Relaxed surfaces of SnMn4Se8 (F-43m)

Miller indices refer to the conventional cell with roughly a = 10.8 Å. A slab's termination, or an adsorbate's site, needn't be the most stable one. Unless it was free, the lattice is the bulk crystal's, which may come from another functional.

A (100) slab (8 Mn, 16 Se and 2 Sn atoms, net moment 31.2 μB), relaxed in r2SCAN with the first 12 atoms held:
26
Lattice="7.5689 0 0 0 7.5689 0 0 0 22.6176" pbc="T T F"
Se 3.784 1.954 9.927
Mn 2.056 3.784 9.855
Mn 5.513 3.784 9.855
Se 3.784 5.615 9.927
Se 0 2.111 10.126
Se 0 5.458 10.126
Se 1.673 3.784 12.492
Se 5.896 3.784 12.492
Se 1.831 0 12.69
Se 5.738 0 12.69
Mn 0 1.729 12.763
Mn 0 5.84 12.763
Se 2.126 0 6.937
Se 5.443 0 6.937
Se 2.098 3.784 7.296
Se 5.471 3.784 7.296
Mn 3.784 1.931 7.457
Mn 3.784 5.638 7.457
Sn 0 0 8.498
Sn 3.784 3.784 14.12
Mn 1.853 0 15.161
Mn 5.716 0 15.161
Se 0 1.686 15.322
Se 0 5.883 15.322
Se 3.784 1.659 15.681
Se 3.784 5.91 15.681

A (311) slab (16 Mn, 32 Se and 4 Sn atoms, net moment 61.4 μB), relaxed in r2SCAN with the first 18 atoms held:
52
Lattice="7.5689 0 0 -3.7845 12.5516 0 0 0 27.8686" pbc="T T F"
Mn 0 11.213 11.842
Se 2.111 0.637 12.473
Se 5.458 0.637 12.473
Se 0 6.921 12.6
Se 3.784 6.978 12.847
Mn -1.729 8.607 13.316
Mn 1.729 8.607 13.316
Mn 3.784 2.381 13.595
Sn 0 0 13.824
Se 0 10.232 14.161
Se 1.954 3.975 14.267
Se 5.615 3.975 14.267
Se 3.784 10.006 14.274
Mn 3.784 5.508 15.069
Se -2.111 7.483 15.701
Se 2.111 7.483 15.701
Se 3.784 1.215 15.828
Se 0 1.273 16.074
Mn 0 1.577 7.55
Se 1.884 3.033 7.93
Se 5.685 3.033 7.93
Mn 0 4.484 8.918
Se -1.639 6.485 9.102
Se 1.639 6.485 9.102
Se 0 0.065 9.437
Se 3.784 0.162 9.67
Mn 1.821 1.753 10.139
Mn 5.748 1.753 10.139
Mn 0 7.982 10.378
Sn 3.784 5.839 10.477
Se -1.749 9.649 10.992
Se 1.749 9.649 10.992
Se 0 3.232 11.114
Se 3.784 3.268 11.087
Mn 2.016 2.874 16.595
Mn 5.553 2.874 16.595
Mn 3.784 9.235 16.754
Sn 0 6.807 17.08
Se -2.023 10.9 17.256
Se 2.023 10.9 17.256
Se 3.784 4.47 17.357
Se 0 4.306 17.571
Mn 3.784 12.403 18.24
Se 1.727 1.616 18.839
Se 5.842 1.616 18.839
Se 3.784 8.194 19.002
Se 0 8.053 19.346
Mn -1.907 9.782 19.526
Mn 1.907 9.782 19.526
Sn 3.784 1.018 20.413
Se 3.784 11.203 20.435
Se 0 10.895 20.744

A (511) slab (20 Mn, 40 Se and 5 Sn atoms, net moment 77.2 μB), relaxed in r2SCAN with the first 28 atoms held:
65
Lattice="7.5689 0 0 -3.7845 19.6646 0 0 0 26.0584" pbc="T T F"
Se 3.784 2.661 10.678
Mn 0 14.692 11.26
Se 0 6.626 11.594
Se -1.831 16.375 11.661
Se 1.831 16.375 11.661
Se 3.784 6.723 11.828
Sn 3.784 12.381 11.877
Mn 1.729 8.407 12.023
Mn 5.84 8.407 12.023
Mn 0 18.019 12.201
Se 2.111 0.406 12.5
Se 5.458 0.406 12.5
Se 0 10.149 12.59
Se 3.784 9.944 12.738
Mn 3.784 2.311 13.32
Se 1.954 3.994 13.721
Se 5.615 3.994 13.721
Se 0 13.909 13.654
Sn 0 0 13.937
Se 3.784 14.007 13.888
Mn -1.729 15.69 14.083
Mn 1.729 15.69 14.083
Mn 3.784 5.638 14.261
Se 2.111 7.689 14.56
Se 5.458 7.689 14.56
Se 0 17.432 14.65
Se 3.784 17.227 14.798
Mn 3.784 9.594 15.38
Mn 0 0.545 7.459
Se 1.88 2.049 7.63
Se 5.689 2.049 7.63
Se 1.643 5.637 8.257
Se 5.926 5.637 8.257
Mn 0 3.64 8.378
Mn 0 7.358 9.242
Se -1.687 9.155 9.564
Se 1.687 9.155 9.564
Se 3.784 19.011 9.57
Sn 3.784 5.162 9.708
Se 0 19.09 9.811
Mn 1.814 1.094 10.001
Mn 5.755 1.094 10.001
Mn 0 10.884 10.246
Se -1.682 12.852 10.352
Se 1.682 12.852 10.352
Se 0 2.723 10.734
Se -2.014 11.321 15.552
Se 2.014 11.321 15.552
Se 3.784 1.612 15.775
Se 0 1.54 16.071
Mn 1.931 3.281 16.081
Mn 5.638 3.281 16.081
Sn 0 7.183 16.064
Mn 3.784 12.966 16.256
Se -2.059 14.827 16.533
Se 2.059 14.827 16.533
Se 3.784 4.851 16.705
Se 0 4.752 17.03
Se 3.784 8.923 17.766
Mn -1.908 10.58 17.969
Mn 1.908 10.58 17.969
Se 0 8.837 18.068
Sn 0 14.446 18.147
Se 3.784 12.144 18.618
Se 0 11.889 18.97

A (211) slab (20 Mn, 40 Se and 5 Sn atoms, net moment 75.9 μB), relaxed in r2SCAN with the first 32 atoms held:
65
Lattice="7.5689 0 0 0 18.54 0 0 0 27.2008" pbc="T T F"
Se 0 3.837 11.25
Se 3.784 3.594 11.321
Sn 3.784 6.18 11.321
Se 3.784 13.208 11.321
Mn 3.784 17.567 11.321
Mn 0 8.564 11.51
Se 0 13.222 11.574
Se 2.111 0.862 12.287
Se 5.458 0.862 12.287
Mn 2.056 14.744 12.319
Mn 5.513 14.744 12.319
Se 1.831 10.017 12.449
Se 5.738 10.017 12.449
Se 3.784 16.197 13.435
Sn 0 0 13.506
Se 0 7.028 13.506
Mn 0 11.387 13.506
Se 0 15.954 13.506
Mn 3.784 2.384 13.695
Se 3.784 7.042 13.759
Mn 1.729 8.564 14.504
Mn 5.84 8.564 14.504
Se 1.673 13.222 14.472
Se 5.896 13.222 14.472
Se 1.954 3.837 14.634
Se 5.615 3.837 14.634
Se 0 10.017 15.62
Se 3.784 0.848 15.691
Mn 3.784 5.207 15.691
Se 3.784 9.774 15.691
Sn 3.784 12.36 15.691
Mn 0 14.744 15.88
Mn 0 2.737 7.53
Se 1.884 4.103 8.152
Se 5.685 4.103 8.152
Se 0 0.89 9.108
Mn 0 5.384 9.332
Se 3.784 0.89 9.429
Mn 3.784 14.932 9.629
Mn 1.794 2.402 10.114
Mn 5.775 2.402 10.114
Se 1.687 7.197 10.058
Se 5.882 7.197 10.058
Se 1.871 16.264 10.262
Se 5.698 16.264 10.262
Se 0 0.911 15.925
Se 2.084 6.969 16.509
Se 5.485 6.969 16.509
Se 1.759 16.314 16.621
Se 5.809 16.314 16.621
Mn 2.011 2.348 16.726
Mn 5.558 2.348 16.726
Se 3.784 3.792 17.745
Se 0 3.554 17.779
Mn 0 17.644 17.833
Sn 0 6.183 17.899
Se 0 13.326 17.9
Se 3.784 13.142 18.165
Se 1.735 0.725 18.731
Se 5.833 0.725 18.731
Mn 1.881 14.815 18.658
Mn 5.687 14.815 18.658
Se 0 16.064 19.783
Se 3.784 15.689 20.059
Sn 3.784 18.377 20.156
